Relaxed point defects in BaZnH4 (Pnma)

Each is one defect in a periodic cell, named by the atoms that it adds and removes. Nearby atoms may have rearranged, and its site needn't be the most stable one. Unless it was free, the lattice is the bulk crystal's, which may come from another functional.

One Ba vacancy (Ba15H64Zn16), relaxed in r2SCAN:
95
Lattice="-9.0127 0 7.1227 18.0254 0 0 9.0127 10.3887 -14.2453" pbc="T T T"
Zn 17.542 9.067 -12.009
H 12.822 10.36 -11.858
H 19.118 9.056 -11.628
Zn 8.62 8.516 -11.489
H 10.148 8.907 -11.494
H 16.386 8.962 -10.869
H 7.406 9.377 -10.901
Ba 11.906 9.197 -9.585
H 5.306 7.794 -9.503
H 14.372 7.816 -9.522
Ba 20.837 9.169 -9.506
H 18.504 7.701 -8.585
Zn 14.112 6.509 -8.549
Zn 23.125 6.478 -8.549
H 9.82 7.852 -8.407
H 18.674 10.317 -8.404
Ba 16.349 9.133 -8.203
Ba 7.345 9.176 -8.168
H 9.779 10.384 -8.218
H 21.629 6.386 -7.961
H 12.615 6.6 -7.962
H 6.367 6.465 -7.502
H 15.379 6.522 -7.502
H 2.826 8.867 -6.906
H 11.884 9.152 -6.848
H 5.531 9.008 -6.19
H 14.626 9.129 -6.123
Ba 10.745 6.535 -6.018
Ba 19.757 6.452 -6.017
H 17.276 5.187 -5.92
H 8.263 7.8 -5.92
H 8.224 5.122 -5.819
H 17.237 7.866 -5.819
Zn 3.932 9.114 -5.758
Zn 13.049 9.134 -5.717
Zn 17.542 3.921 -4.887
H 3.755 5.17 -4.778
H 12.723 5.21 -4.766
Ba 15.081 6.404 -4.8
Ba 6.067 6.584 -4.8
H 3.709 7.778 -4.766
H 12.769 7.817 -4.778
H 19.118 3.931 -4.506
H 10.149 4.084 -4.372
Zn 8.62 4.472 -4.365
H 7.408 3.608 -3.779
H 16.386 4.026 -3.746
H 8.342 5.936 -3.328
H 1.984 6.46 -3.267
H 10.996 6.529 -3.267
H -0.67 7.052 -3.329
Ba 11.906 3.791 -2.462
Ba 2.811 3.819 -2.383
H 5.306 5.194 -2.381
H 14.373 5.171 -2.399
Zn 9.67 6.362 -2.357
Zn 0.658 6.626 -2.357
H 5.32 2.594 -2.333
H 14.341 2.595 -2.245
H 0.479 5.287 -1.463
Zn 4.969 1.299 -1.348
Zn 14.081 1.299 -1.264
H 0.649 2.67 -1.281
H 9.82 5.136 -1.285
H 9.779 2.605 -1.096
Ba -1.676 3.854 -1.08
H 3.406 1.3 -1.049
Ba 7.344 3.812 -1.045
H 12.528 1.299 -0.826
H 6.147 1.299 -0.218
H 15.313 1.3 -0.159
H 2.827 4.121 0.217
H 11.883 3.835 0.275
H 5.531 3.979 0.933
H -3.4 3.859 1
H -0.067 1.295 1.152
Ba 10.687 1.299 1.18
H 8.229 0.011 1.316
H 8.229 2.588 1.315
Zn -4.977 3.853 1.406
Zn 3.932 3.874 1.365
H 0.157 1.299 1.868
H 12.809 0.038 2.4
H -5.217 2.56 2.399
H 3.809 2.628 2.387
Ba 6.105 1.299 2.467
Ba -2.809 1.299 2.592
H 10.639 1.299 3.846
H 1.667 1.3 3.916
H 7.87 1.299 4.523
H -1.072 1.3 4.685
H -3.693 0.005 4.79
H 5.328 0.004 4.877
Zn 0.525 1.3 5.037
Zn 9.452 1.299 4.983
